Relaxed structures from a DFT study of these cases:
- a 2-atom Ru cluster on bare NiAl(110)
- a single Ru adatom on bare NiAl(110)
- a 3-atom Ru cluster on bare NiAl(110)
- a 4-atom Ru cluster on bare NiAl(110)
- a 5-atom Ru cluster on bare NiAl(110)
- a 6-atom Ru cluster on bare NiAl(110)

They can include metastable forms and reference structures, such as a clean host or a free molecule. Learned potentials proposed many of the starting structures, and made any amorphous part.

A slab (Al32Ni32Ru4, net moment 5.6 μB), relaxed in r2SCAN+rVV10 with the first 32 atoms held:
68
Lattice="11.4299 0 0 -5.7149 8.0822 0 0 0 24.6" pbc="T T F"
Al 1.429 0 2
Al 4.286 0 2
Al 7.144 0 2
Al 10.001 0 2
Ni 0 2.021 2
Ni 2.858 2.021 2
Ni 5.715 2.021 2
Ni 8.572 2.021 2
Al -1.429 4.041 2
Al 1.429 4.041 2
Al 4.286 4.041 2
Al 7.144 4.041 2
Ni -2.858 6.062 2
Ni 0 6.062 2
Ni 2.858 6.062 2
Ni 5.715 6.062 2
Ni 0 0 4.021
Ni 2.858 0 4.021
Ni 5.715 0 4.021
Ni 8.572 0 4.021
Al -1.429 2.021 4.021
Al 1.429 2.021 4.021
Al 4.286 2.021 4.021
Al 7.144 2.021 4.021
Ni -2.858 4.041 4.021
Ni 0 4.041 4.021
Ni 2.858 4.041 4.021
Ni 5.715 4.041 4.021
Al -4.286 6.062 4.021
Al -1.429 6.062 4.021
Al 1.429 6.062 4.021
Al 4.286 6.062 4.021
Al 1.464 0.001 6.029
Ni -0.002 1.984 6.043
Ni 2.896 2.025 6.03
Ni 5.715 2.042 6.031
Ni 8.534 2.02 6.037
Ni -0.002 6.033 6.033
Ni -2.828 6.058 6.04
Ni 2.828 6.057 6.037
Ni 5.716 6.096 6.042
Al -1.397 8.08 5.994
Al 1.394 8.079 5.992
Al 4.252 8.08 6.041
Al -1.417 4.02 6.055
Al 1.413 4.021 6.057
Al 4.305 4.061 6.054
Al 7.129 4.059 6.055
Ni -0.004 8.08 7.935
Ni 0.023 0.004 7.969
Ni 3.02 0 7.959
Ni 2.868 4.042 7.952
Ni 8.568 4.037 7.959
Ni 2.672 8.074 7.964
Al 1.522 2.021 8.075
Al 9.906 2.008 8.078
Ni -0.005 3.976 8.055
Ni 5.716 4.1 8.052
Al -4.196 6.063 8.097
Al 4.203 6.07 8.092
Al 4.328 2.054 8.161
Al 7.103 2.053 8.168
Al -1.392 6.025 8.163
Al 1.385 6.021 8.161
Ru 9.771 0.021 9.937
Ru 1.671 0.025 9.959
Ru 0.005 1.726 9.987
Ru 5.721 6.402 10.008

A slab (Al32Ni32Ru4, net moment 5.8 μB), relaxed in r2SCAN+rVV10 with the first 32 atoms held:
68
Lattice="11.4299 0 0 -5.7149 8.0822 0 0 0 24.6" pbc="T T F"
Al 1.429 0 2
Al 4.286 0 2
Al 7.144 0 2
Al 10.001 0 2
Ni 0 2.021 2
Ni 2.858 2.021 2
Ni 5.715 2.021 2
Ni 8.572 2.021 2
Al -1.429 4.041 2
Al 1.429 4.041 2
Al 4.286 4.041 2
Al 7.144 4.041 2
Ni -2.858 6.062 2
Ni 0 6.062 2
Ni 2.858 6.062 2
Ni 5.715 6.062 2
Ni 0 0 4.021
Ni 2.858 0 4.021
Ni 5.715 0 4.021
Ni 8.572 0 4.021
Al -1.429 2.021 4.021
Al 1.429 2.021 4.021
Al 4.286 2.021 4.021
Al 7.144 2.021 4.021
Ni -2.858 4.041 4.021
Ni 0 4.041 4.021
Ni 2.858 4.041 4.021
Ni 5.715 4.041 4.021
Al -4.286 6.062 4.021
Al -1.429 6.062 4.021
Al 1.429 6.062 4.021
Al 4.286 6.062 4.021
Al 1.471 0.005 5.979
Al 4.257 0.004 5.982
Ni 0.013 2.014 6.049
Ni 5.702 2.02 6.049
Ni 2.862 2.05 6.045
Al -1.446 4.003 6.024
Al 7.154 4.01 6.027
Ni -2.856 6.042 6.015
Ni -0.046 6.043 6.008
Ni 5.763 6.056 6.018
Al 1.388 8.072 6.031
Ni 8.564 1.973 6.091
Al 1.433 4.047 6.062
Al 4.287 4.055 6.058
Ni 2.856 6.071 6.057
Al 4.321 8.075 6.081
Ni 2.881 0.013 7.922
Ni 5.534 -0.001 7.94
Ni -0.072 3.997 7.937
Ni 5.775 4.015 7.943
Ni 8.57 3.988 7.948
Ni 0.272 0.01 7.969
Ni 2.87 4.089 8.046
Ni 2.77 7.953 7.976
Al 1.221 6.032 8.109
Al 4.476 6.074 8.098
Al 7.129 1.988 8.237
Al 9.995 1.974 8.195
Al 1.466 2.074 8.182
Al 4.279 2.063 8.181
Al -4.218 6.022 8.164
Al -1.488 6.025 8.154
Ru 10.106 0.033 9.838
Ru 2.847 6.078 9.857
Ru 7.004 0.018 9.952
Ru 2.905 7.944 11.638

A slab (Al32Ni32Ru4, net moment 5.8 μB), relaxed in r2SCAN+rVV10 with the first 32 atoms held:
68
Lattice="11.4299 0 0 -5.7149 8.0822 0 0 0 24.6" pbc="T T F"
Al 1.429 0 2
Al 4.286 0 2
Al 7.144 0 2
Al 10.001 0 2
Ni 0 2.021 2
Ni 2.858 2.021 2
Ni 5.715 2.021 2
Ni 8.572 2.021 2
Al -1.429 4.041 2
Al 1.429 4.041 2
Al 4.286 4.041 2
Al 7.144 4.041 2
Ni -2.858 6.062 2
Ni 0 6.062 2
Ni 2.858 6.062 2
Ni 5.715 6.062 2
Ni 0 0 4.021
Ni 2.858 0 4.021
Ni 5.715 0 4.021
Ni 8.572 0 4.021
Al -1.429 2.021 4.021
Al 1.429 2.021 4.021
Al 4.286 2.021 4.021
Al 7.144 2.021 4.021
Ni -2.858 4.041 4.021
Ni 0 4.041 4.021
Ni 2.858 4.041 4.021
Ni 5.715 4.041 4.021
Al -4.286 6.062 4.021
Al -1.429 6.062 4.021
Al 1.429 6.062 4.021
Al 4.286 6.062 4.021
Al 1.391 0.001 6.035
Al 4.324 0.001 6.035
Al 7.177 0.001 5.991
Al 9.967 0.001 5.991
Ni -0.037 2.026 6.029
Ni 2.857 1.983 6.04
Ni 5.753 2.025 6.029
Ni 8.573 2.046 6.029
Ni 2.857 6.036 6.029
Ni -2.857 6.101 6.041
Ni 0.036 6.059 6.032
Ni 5.679 6.059 6.032
Al 1.444 4.021 6.053
Al 4.271 4.021 6.053
Al -1.444 4.063 6.051
Al 7.159 4.063 6.051
Ni 8.573 0.001 7.93
Ni 2.857 0.004 7.968
Ni 5.897 0.001 7.962
Ni 11.248 0.001 7.962
Ni -0.002 4.043 7.951
Ni 5.718 4.043 7.951
Ni -2.857 4.11 8.049
Al 1.327 2.013 8.076
Al 4.388 2.013 8.076
Ni 2.858 3.969 8.059
Al -1.333 6.071 8.082
Al 7.048 6.071 8.082
Al 7.189 2.059 8.159
Al 9.956 2.059 8.159
Al 1.473 6.025 8.156
Al 4.243 6.025 8.157
Ru 1.189 0.009 9.941
Ru 4.526 0.008 9.941
Ru 2.857 1.712 9.984
Ru -2.858 6.386 9.993

A slab (Al32Ni32Ru4, net moment 6.1 μB), relaxed in r2SCAN+rVV10 with the first 32 atoms held:
68
Lattice="11.4299 0 0 -5.7149 8.0822 0 0 0 24.6" pbc="T T F"
Al 1.429 0 2
Al 4.286 0 2
Al 7.144 0 2
Al 10.001 0 2
Ni 0 2.021 2
Ni 2.858 2.021 2
Ni 5.715 2.021 2
Ni 8.572 2.021 2
Al -1.429 4.041 2
Al 1.429 4.041 2
Al 4.286 4.041 2
Al 7.144 4.041 2
Ni -2.858 6.062 2
Ni 0 6.062 2
Ni 2.858 6.062 2
Ni 5.715 6.062 2
Ni 0 0 4.021
Ni 2.858 0 4.021
Ni 5.715 0 4.021
Ni 8.572 0 4.021
Al -1.429 2.021 4.021
Al 1.429 2.021 4.021
Al 4.286 2.021 4.021
Al 7.144 2.021 4.021
Ni -2.858 4.041 4.021
Ni 0 4.041 4.021
Ni 2.858 4.041 4.021
Ni 5.715 4.041 4.021
Al -4.286 6.062 4.021
Al -1.429 6.062 4.021
Al 1.429 6.062 4.021
Al 4.286 6.062 4.021
Al 1.471 0.006 5.975
Al 4.259 0.004 5.978
Ni 0.015 2.013 6.04
Ni 5.701 2.022 6.036
Ni 2.864 2.053 6.038
Al -1.444 4.003 6.016
Al 7.154 4.011 6.021
Ni -2.855 6.043 6.007
Ni -0.047 6.046 6
Ni 2.856 6.074 6.046
Ni 5.763 6.057 6.009
Al 1.388 8.073 6.024
Ni 8.563 1.974 6.084
Al 1.431 4.048 6.055
Al 4.285 4.057 6.053
Al 4.32 8.075 6.081
Ni 2.885 0.013 7.913
Ni 5.54 0.001 7.936
Ni -0.073 3.995 7.925
Ni 5.776 4.013 7.932
Ni 8.571 3.99 7.937
Ni 0.279 0.002 7.963
Ni 2.866 4.093 8.036
Ni 2.756 7.961 7.97
Al -1.484 6.025 8.141
Al 1.224 6.024 8.089
Al 4.466 6.066 8.079
Al 7.13 1.996 8.217
Al 9.999 1.978 8.177
Al 1.462 2.071 8.169
Al 4.276 2.062 8.164
Al -4.217 6.021 8.15
Ru 10.11 0.032 9.805
Ru 2.841 6.098 9.844
Ru 7.006 0.036 9.939
Ru 2.917 8.003 11.619

A slab (Al32Ni32Ru4, net moment 4.3 μB), relaxed in RPBE with the first 32 atoms held:
68
Lattice="11.4299 0 0 -5.7149 8.0822 0 0 0 24.6" pbc="T T F"
Al 1.429 0 2
Al 4.286 0 2
Al 7.144 0 2
Al 10.001 0 2
Ni 0 2.021 2
Ni 2.858 2.021 2
Ni 5.715 2.021 2
Ni 8.572 2.021 2
Al -1.429 4.041 2
Al 1.429 4.041 2
Al 4.286 4.041 2
Al 7.144 4.041 2
Ni -2.858 6.062 2
Ni 0 6.062 2
Ni 2.858 6.062 2
Ni 5.715 6.062 2
Ni 0 0 4.021
Ni 2.858 0 4.021
Ni 5.715 0 4.021
Ni 8.572 0 4.021
Al -1.429 2.021 4.021
Al 1.429 2.021 4.021
Al 4.286 2.021 4.021
Al 7.144 2.021 4.021
Ni -2.858 4.041 4.021
Ni 0 4.041 4.021
Ni 2.858 4.041 4.021
Ni 5.715 4.041 4.021
Al -4.286 6.062 4.021
Al -1.429 6.062 4.021
Al 1.429 6.062 4.021
Al 4.286 6.062 4.021
Al 1.396 0.001 6.112
Al 4.319 0.001 6.113
Al 7.173 0 6.064
Al 9.972 0 6.064
Ni -0.032 2.028 6.101
Ni 2.858 1.985 6.113
Ni 5.747 2.028 6.101
Ni 8.572 2.043 6.091
Al 1.444 4.021 6.135
Al 4.271 4.021 6.135
Al -1.444 4.063 6.134
Al 7.159 4.063 6.134
Ni 2.857 6.039 6.09
Ni -2.857 6.098 6.114
Ni 0.032 6.055 6.103
Ni 5.683 6.055 6.103
Ni 2.857 0.003 8.127
Ni 5.9 0 8.1
Ni 8.573 0 8.07
Ni 11.245 0.001 8.1
Ni -0.002 4.042 8.107
Ni 5.716 4.042 8.107
Al 1.331 2.004 8.233
Al 4.384 2.004 8.233
Ni 2.857 3.974 8.219
Ni -2.857 4.107 8.214
Al -1.334 6.081 8.237
Al 7.049 6.081 8.237
Al 7.192 2.06 8.314
Al 9.953 2.06 8.314
Al 1.477 6.022 8.313
Al 4.239 6.022 8.313
Ru 1.164 0.006 10.138
Ru 4.55 0.006 10.138
Ru 2.857 1.719 10.184
Ru -2.858 6.378 10.19

A slab (Al32Ni32Ru4, net moment 4.6 μB), relaxed in RPBE with the first 32 atoms held:
68
Lattice="11.4299 0 0 -5.7149 8.0822 0 0 0 24.6" pbc="T T F"
Al 1.429 0 2
Al 4.286 0 2
Al 7.144 0 2
Al 10.001 0 2
Ni 0 2.021 2
Ni 2.858 2.021 2
Ni 5.715 2.021 2
Ni 8.572 2.021 2
Al -1.429 4.041 2
Al 1.429 4.041 2
Al 4.286 4.041 2
Al 7.144 4.041 2
Ni -2.858 6.062 2
Ni 0 6.062 2
Ni 2.858 6.062 2
Ni 5.715 6.062 2
Ni 0 0 4.021
Ni 2.858 0 4.021
Ni 5.715 0 4.021
Ni 8.572 0 4.021
Al -1.429 2.021 4.021
Al 1.429 2.021 4.021
Al 4.286 2.021 4.021
Al 7.144 2.021 4.021
Ni -2.858 4.041 4.021
Ni 0 4.041 4.021
Ni 2.858 4.041 4.021
Ni 5.715 4.041 4.021
Al -4.286 6.062 4.021
Al -1.429 6.062 4.021
Al 1.429 6.062 4.021
Al 4.286 6.062 4.021
Al 1.467 0.007 6.054
Al 4.263 0.005 6.051
Ni 0.01 2.012 6.114
Ni 5.705 2.023 6.112
Ni 2.866 2.054 6.11
Al -1.445 4.003 6.09
Al 1.433 4.048 6.133
Al 7.154 4.014 6.097
Al 4.285 4.059 6.131
Ni -2.855 6.042 6.075
Ni -0.039 6.045 6.072
Ni 2.857 6.074 6.118
Ni 5.753 6.059 6.085
Al 1.396 8.072 6.099
Ni 8.56 1.973 6.174
Al 4.311 8.075 6.165
Ni 0.28 0.01 8.123
Ni 2.895 0.018 8.055
Ni 5.553 0.005 8.074
Ni -0.074 3.992 8.065
Ni 5.776 4.02 8.075
Ni 8.572 3.991 8.085
Ni 2.736 7.974 8.139
Ni 2.872 4.094 8.195
Al 4.454 6.082 8.24
Al 9.995 1.973 8.337
Al 1.471 2.079 8.326
Al 4.28 2.067 8.323
Al -4.214 6.023 8.307
Al -1.482 6.026 8.296
Al 1.231 6.023 8.253
Al 7.13 2.003 8.41
Ru 10.118 0.061 10.019
Ru 2.836 6.112 10.061
Ru 6.962 0.06 10.177
Ru 2.9 8.063 11.831

A slab (Al32Ni32Ru5, net moment 6.4 μB), relaxed in r2SCAN+rVV10 with the first 32 atoms held:
69
Lattice="11.4299 0 0 -5.7149 8.0822 0 0 0 24.6" pbc="T T F"
Al 1.429 0 2
Al 4.286 0 2
Al 7.144 0 2
Al 10.001 0 2
Ni 0 2.021 2
Ni 2.858 2.021 2
Ni 5.715 2.021 2
Ni 8.572 2.021 2
Al -1.429 4.041 2
Al 1.429 4.041 2
Al 4.286 4.041 2
Al 7.144 4.041 2
Ni -2.858 6.062 2
Ni 0 6.062 2
Ni 2.858 6.062 2
Ni 5.715 6.062 2
Ni 0 0 4.021
Ni 2.858 0 4.021
Ni 5.715 0 4.021
Ni 8.572 0 4.021
Al -1.429 2.021 4.021
Al 1.429 2.021 4.021
Al 4.286 2.021 4.021
Al 7.144 2.021 4.021
Ni -2.858 4.041 4.021
Ni 0 4.041 4.021
Ni 2.858 4.041 4.021
Ni 5.715 4.041 4.021
Al -4.286 6.062 4.021
Al -1.429 6.062 4.021
Al 1.429 6.062 4.021
Al 4.286 6.062 4.021
Al 1.46 0.018 6.031
Ni -0.007 2.001 6.043
Ni 2.916 2.038 6.018
Ni 5.724 2.029 6.019
Ni 8.519 2.014 6.012
Al -1.446 4.027 6.038
Al 4.335 4.07 6.018
Al 7.127 4.065 6.033
Ni -2.85 6.077 6.037
Al -1.392 8.074 5.983
Al 1.401 8.063 5.991
Al 4.242 8.078 6.039
Al 1.415 4.027 6.105
Ni 0.01 6.025 6.06
Ni 2.822 6.038 6.082
Ni 5.723 6.117 6.051
Ni 3.034 0.003 7.946
Ni 0.007 8.043 7.924
Ni -0.006 0.052 7.967
Al 1.586 2.045 8.013
Ni 3.065 4.021 7.996
Ni 8.508 4.044 7.951
Ni 5.75 4.087 8.017
Ni 2.667 8.036 7.979
Al 9.821 1.98 8.065
Ni -0.228 3.954 8.113
Al -4.227 6.097 8.125
Al 4.24 6.102 8.136
Al 4.372 2.013 8.177
Al 7.094 2.026 8.165
Al -1.438 6.033 8.152
Al 1.361 5.96 8.243
Ru 1.526 3.932 9.818
Ru 1.688 0.129 9.931
Ru 0.064 1.87 9.877
Ru 9.755 0.13 9.976
Ru 5.714 6.545 10.065

A slab (Al32Ni32Ru5, net moment 5.3 μB), relaxed in r2SCAN+rVV10 with the first 32 atoms held:
69
Lattice="11.4299 0 0 -5.7149 8.0822 0 0 0 24.6" pbc="T T F"
Al 1.429 0 2
Al 4.286 0 2
Al 7.144 0 2
Al 10.001 0 2
Ni 0 2.021 2
Ni 2.858 2.021 2
Ni 5.715 2.021 2
Ni 8.572 2.021 2
Al -1.429 4.041 2
Al 1.429 4.041 2
Al 4.286 4.041 2
Al 7.144 4.041 2
Ni -2.858 6.062 2
Ni 0 6.062 2
Ni 2.858 6.062 2
Ni 5.715 6.062 2
Ni 0 0 4.021
Ni 2.858 0 4.021
Ni 5.715 0 4.021
Ni 8.572 0 4.021
Al -1.429 2.021 4.021
Al 1.429 2.021 4.021
Al 4.286 2.021 4.021
Al 7.144 2.021 4.021
Ni -2.858 4.041 4.021
Ni 0 4.041 4.021
Ni 2.858 4.041 4.021
Ni 5.715 4.041 4.021
Al -4.286 6.062 4.021
Al -1.429 6.062 4.021
Al 1.429 6.062 4.021
Al 4.286 6.062 4.021
Al 1.355 0 5.96
Al 4.298 0.001 5.983
Al 7.188 0.001 6.047
Al 10.022 0.001 6
Ni 2.806 2.023 6.043
Ni 5.736 1.995 6.034
Ni 8.602 2.032 6.043
Al 4.3 4.019 6.048
Al -1.416 4.065 6.047
Ni -2.908 6.06 6.043
Ni 0.021 6.088 6.033
Ni 2.887 6.051 6.043
Ni 0.005 2.05 6.061
Al 7.131 4.032 6.058
Al 1.417 4.051 6.057
Ni 5.72 6.034 6.06
Ni 2.753 0 7.763
Ni 5.715 0.001 7.952
Ni 8.735 0.001 7.988
Ni 11.414 0.001 7.965
Ni 2.859 4.029 7.951
Ni 5.715 3.999 8.042
Ni -2.856 4.056 7.951
Ni 0 4.085 8.04
Al 4.22 2.013 8.056
Al 7.222 2.023 8.114
Al -1.495 6.071 8.056
Al 1.507 6.06 8.114
Al -1.397 2.057 8.165
Al 4.318 6.028 8.163
Al 1.397 2.04 8.302
Al 7.113 6.047 8.301
Ru 3.96 0.002 9.846
Ru 1.628 0.005 9.94
Ru 7.343 0.001 9.971
Ru 5.669 1.707 10.01
Ru -0.045 6.377 10.01

A slab (Al32Ni32Ru5, net moment 7.6 μB), relaxed in r2SCAN+rVV10 with the first 32 atoms held:
69
Lattice="11.4299 0 0 -5.7149 8.0822 0 0 0 24.6" pbc="T T F"
Al 1.429 0 2
Al 4.286 0 2
Al 7.144 0 2
Al 10.001 0 2
Ni 0 2.021 2
Ni 2.858 2.021 2
Ni 5.715 2.021 2
Ni 8.572 2.021 2
Al -1.429 4.041 2
Al 1.429 4.041 2
Al 4.286 4.041 2
Al 7.144 4.041 2
Ni -2.858 6.062 2
Ni 0 6.062 2
Ni 2.858 6.062 2
Ni 5.715 6.062 2
Ni 0 0 4.021
Ni 2.858 0 4.021
Ni 5.715 0 4.021
Ni 8.572 0 4.021
Al -1.429 2.021 4.021
Al 1.429 2.021 4.021
Al 4.286 2.021 4.021
Al 7.144 2.021 4.021
Ni -2.858 4.041 4.021
Ni 0 4.041 4.021
Ni 2.858 4.041 4.021
Ni 5.715 4.041 4.021
Al -4.286 6.062 4.021
Al -1.429 6.062 4.021
Al 1.429 6.062 4.021
Al 4.286 6.062 4.021
Al 4.298 0.028 6.046
Al 7.133 0.028 6.046
Ni 0 1.982 6.035
Ni 2.817 2.016 6.025
Ni 8.613 2.016 6.026
Al -1.384 4.042 5.965
Al 1.385 4.041 5.965
Ni -2.817 6.067 6.026
Ni 0 6.101 6.035
Ni 2.817 6.067 6.025
Al -4.297 8.055 6.046
Al 4.297 8.055 6.046
Ni 5.715 2.059 6.063
Al 4.256 4.041 6.056
Al 7.174 4.042 6.059
Ni 5.715 6.024 6.063
Ni 2.857 0 7.936
Ni 8.572 0.001 7.936
Ni -2.612 4.042 7.934
Ni 0.001 4.042 7.913
Ni 2.617 4.042 7.932
Ni 5.716 0.092 8.039
Ni 5.715 7.992 8.038
Al 4.147 2.039 8.098
Al 7.282 2.041 8.097
Ni 5.709 4.041 8.055
Al -4.148 6.042 8.097
Al 4.147 6.044 8.097
Al -1.375 1.973 8.164
Al 1.376 1.974 8.164
Al -1.375 6.11 8.164
Al 1.376 6.11 8.164
Ru 3.969 4.041 9.92
Ru 7.454 4.042 9.912
Ru 5.713 2.241 9.97
Ru 5.714 5.842 9.97
Ru 5.714 4.041 11.693

A slab (Al32Ni32Ru5, net moment 3.1 μB), relaxed in RPBE with the first 32 atoms held:
69
Lattice="11.4299 0 0 -5.7149 8.0822 0 0 0 24.6" pbc="T T F"
Al 1.429 0 2
Al 4.286 0 2
Al 7.144 0 2
Al 10.001 0 2
Ni 0 2.021 2
Ni 2.858 2.021 2
Ni 5.715 2.021 2
Ni 8.572 2.021 2
Al -1.429 4.041 2
Al 1.429 4.041 2
Al 4.286 4.041 2
Al 7.144 4.041 2
Ni -2.858 6.062 2
Ni 0 6.062 2
Ni 2.858 6.062 2
Ni 5.715 6.062 2
Ni 0 0 4.021
Ni 2.858 0 4.021
Ni 5.715 0 4.021
Ni 8.572 0 4.021
Al -1.429 2.021 4.021
Al 1.429 2.021 4.021
Al 4.286 2.021 4.021
Al 7.144 2.021 4.021
Ni -2.858 4.041 4.021
Ni 0 4.041 4.021
Ni 2.858 4.041 4.021
Ni 5.715 4.041 4.021
Al -4.286 6.062 4.021
Al -1.429 6.062 4.021
Al 1.429 6.062 4.021
Al 4.286 6.062 4.021
Al 1.361 0.001 6.014
Al 4.293 0 6.063
Al 7.188 0 6.119
Al 10.017 0 6.069
Ni 0.004 2.048 6.132
Ni 2.81 2.024 6.119
Ni 5.735 1.994 6.109
Ni 8.602 2.035 6.117
Al 4.301 4.016 6.126
Al 7.132 4.029 6.135
Al -1.414 4.067 6.126
Al 1.417 4.054 6.135
Ni 2.887 6.048 6.117
Ni 5.719 6.035 6.132
Ni -2.905 6.059 6.119
Ni 0.02 6.089 6.11
Ni 2.717 0 7.895
Ni 5.738 0.001 8.107
Ni 8.734 0.001 8.131
Ni 11.418 0 8.086
Ni 2.855 4.023 8.1
Ni -2.859 4.061 8.101
Al 4.225 2.004 8.197
Ni 5.724 4.002 8.199
Ni 0.009 4.081 8.198
Al -1.489 6.08 8.198
Al 7.229 2.016 8.274
Al -1.391 2.063 8.314
Al 4.323 6.02 8.314
Al 1.513 6.068 8.275
Al 1.398 2.036 8.512
Al 7.113 6.047 8.512
Ru 3.93 0.002 10.016
Ru 1.611 0.001 10.157
Ru 7.361 0.002 10.176
Ru 5.663 1.719 10.203
Ru -0.052 6.369 10.205

A slab (Al32Ni32Ru5, net moment 4.7 μB), relaxed in RPBE with the first 32 atoms held:
69
Lattice="11.4299 0 0 -5.7149 8.0822 0 0 0 24.6" pbc="T T F"
Al 1.429 0 2
Al 4.286 0 2
Al 7.144 0 2
Al 10.001 0 2
Ni 0 2.021 2
Ni 2.858 2.021 2
Ni 5.715 2.021 2
Ni 8.572 2.021 2
Al -1.429 4.041 2
Al 1.429 4.041 2
Al 4.286 4.041 2
Al 7.144 4.041 2
Ni -2.858 6.062 2
Ni 0 6.062 2
Ni 2.858 6.062 2
Ni 5.715 6.062 2
Ni 0 0 4.021
Ni 2.858 0 4.021
Ni 5.715 0 4.021
Ni 8.572 0 4.021
Al -1.429 2.021 4.021
Al 1.429 2.021 4.021
Al 4.286 2.021 4.021
Al 7.144 2.021 4.021
Ni -2.858 4.041 4.021
Ni 0 4.041 4.021
Ni 2.858 4.041 4.021
Ni 5.715 4.041 4.021
Al -4.286 6.062 4.021
Al -1.429 6.062 4.021
Al 1.429 6.062 4.021
Al 4.286 6.062 4.021
Al -1.391 4.041 6.041
Al 1.392 4.041 6.041
Al 4.299 0.028 6.127
Al 7.131 0.028 6.126
Ni 0 1.984 6.108
Ni 2.823 2.014 6.1
Ni 8.607 2.015 6.1
Ni 5.715 2.058 6.131
Al 4.256 4.042 6.13
Al 7.174 4.042 6.132
Ni 5.715 6.025 6.131
Ni -2.823 6.068 6.1
Ni 0 6.099 6.108
Ni 2.823 6.068 6.1
Al -4.299 8.055 6.126
Al 4.299 8.055 6.126
Ni 0.001 4.042 8.047
Ni 2.857 0 8.084
Ni 8.572 0.001 8.084
Ni -2.62 4.042 8.087
Ni 2.625 4.042 8.085
Ni 5.715 0.086 8.206
Al 4.158 2.049 8.25
Al 7.27 2.051 8.249
Ni 5.71 4.042 8.179
Al -4.159 6.032 8.249
Al 4.158 6.035 8.25
Ni 5.715 7.997 8.206
Al -1.374 1.971 8.319
Al 1.375 1.972 8.319
Al -1.374 6.112 8.319
Al 1.375 6.112 8.319
Ru 3.989 4.042 10.144
Ru 7.438 4.042 10.138
Ru 5.714 2.241 10.169
Ru 5.714 5.843 10.169
Ru 5.717 4.042 11.951

A slab (Al32Ni32Ru6, net moment 10.3 μB), relaxed in r2SCAN+rVV10 with the first 32 atoms held:
70
Lattice="11.4299 0 0 -5.7149 8.0822 0 0 0 24.6" pbc="T T F"
Al 1.429 0 2
Al 4.286 0 2
Al 7.144 0 2
Al 10.001 0 2
Ni 0 2.021 2
Ni 2.858 2.021 2
Ni 5.715 2.021 2
Ni 8.572 2.021 2
Al -1.429 4.041 2
Al 1.429 4.041 2
Al 4.286 4.041 2
Al 7.144 4.041 2
Ni -2.858 6.062 2
Ni 0 6.062 2
Ni 2.858 6.062 2
Ni 5.715 6.062 2
Ni 0 0 4.021
Ni 2.858 0 4.021
Ni 5.715 0 4.021
Ni 8.572 0 4.021
Al -1.429 2.021 4.021
Al 1.429 2.021 4.021
Al 4.286 2.021 4.021
Al 7.144 2.021 4.021
Ni -2.858 4.041 4.021
Ni 0 4.041 4.021
Ni 2.858 4.041 4.021
Ni 5.715 4.041 4.021
Al -4.286 6.062 4.021
Al -1.429 6.062 4.021
Al 1.429 6.062 4.021
Al 4.286 6.062 4.021
Al 1.454 0.002 6.048
Al 4.295 0.029 6.039
Al 7.097 0.016 5.976
Al -1.422 4.013 6.04
Al 1.382 4.026 5.978
Al 7.169 4.039 6.049
Ni -2.825 6.063 6.03
Ni -0.054 6.062 5.973
Ni 2.857 6.061 6.013
Ni 5.739 6.063 6.045
Ni 0.002 1.992 6.065
Ni 2.863 2.041 6.063
Ni 8.581 1.998 6.065
Ni 5.715 2.05 6.07
Al 4.316 4.045 6.063
Al 4.314 8.077 6.069
Ni 8.421 0.042 7.893
Ni 2.709 3.995 7.892
Al 1.333 6.061 7.918
Ni 2.929 0.026 7.96
Ni 5.718 0.045 8.001
Ni -2.783 4.016 7.961
Ni 0.001 3.994 8.006
Al 4.159 6.057 8.044
Ni 5.85 4.08 8.066
Al -4.145 6.059 8.126
Ni -5.57 8.046 8.075
Al 1.43 1.988 8.22
Al 10.025 1.975 8.204
Al 4.317 2.064 8.208
Al 7.142 2.054 8.221
Al -1.377 6.064 8.168
Ru 4.062 4.076 9.948
Ru 5.562 6.065 9.945
Ru 4.067 8.04 9.941
Ru 1.664 4.777 10.013
Ru 1.654 7.339 10.018
Ru 3.387 6.067 11.37

A slab (Al32Ni32Ru6, net moment 11.1 μB), relaxed in r2SCAN+rVV10 with the first 32 atoms held:
70
Lattice="11.4299 0 0 -5.7149 8.0822 0 0 0 24.6" pbc="T T F"
Al 1.429 0 2
Al 4.286 0 2
Al 7.144 0 2
Al 10.001 0 2
Ni 0 2.021 2
Ni 2.858 2.021 2
Ni 5.715 2.021 2
Ni 8.572 2.021 2
Al -1.429 4.041 2
Al 1.429 4.041 2
Al 4.286 4.041 2
Al 7.144 4.041 2
Ni -2.858 6.062 2
Ni 0 6.062 2
Ni 2.858 6.062 2
Ni 5.715 6.062 2
Ni 0 0 4.021
Ni 2.858 0 4.021
Ni 5.715 0 4.021
Ni 8.572 0 4.021
Al -1.429 2.021 4.021
Al 1.429 2.021 4.021
Al 4.286 2.021 4.021
Al 7.144 2.021 4.021
Ni -2.858 4.041 4.021
Ni 0 4.041 4.021
Ni 2.858 4.041 4.021
Ni 5.715 4.041 4.021
Al -4.286 6.062 4.021
Al -1.429 6.062 4.021
Al 1.429 6.062 4.021
Al 4.286 6.062 4.021
Al 1.462 0.002 6.009
Al 4.258 0.001 5.997
Al 7.144 0.002 6.022
Ni 0.009 2.012 6.048
Ni 5.676 2.021 5.998
Ni 8.594 2.011 6.017
Al 1.43 4.033 6.048
Al 7.141 4.051 6.049
Ni -0.04 6.063 5.995
Ni 2.879 6.073 6.013
Al 9.991 0.001 6.123
Ni 2.871 2.043 6.056
Al -1.425 4.03 6.059
Al 4.291 4.055 6.057
Ni -2.845 6.041 6.054
Ni 5.725 6.074 6.051
Ni 5.616 0.004 7.902
Al 1.375 5.992 7.946
Ni 0.22 0.004 8.006
Ni 2.887 0.003 7.956
Al 7.085 2.098 7.955
Ni -2.838 4.021 8.022
Ni -0.006 4.016 7.998
Ni 2.878 4.065 8.022
Ni 5.705 4.074 7.998
Al -1.363 1.962 8.108
Al 4.351 6.126 8.111
Ni 8.293 0.005 8.191
Al 1.476 2.047 8.169
Al 4.271 2.062 8.216
Al -4.241 6.042 8.174
Al -1.447 6.026 8.219
Ru 10.084 -0.001 9.921
Ru 6.01 1.268 10.004
Ru 8.481 2.072 9.991
Ru 2.755 6.008 9.989
Ru 0.295 6.811 9.993
Ru 7.913 0.003 11.212
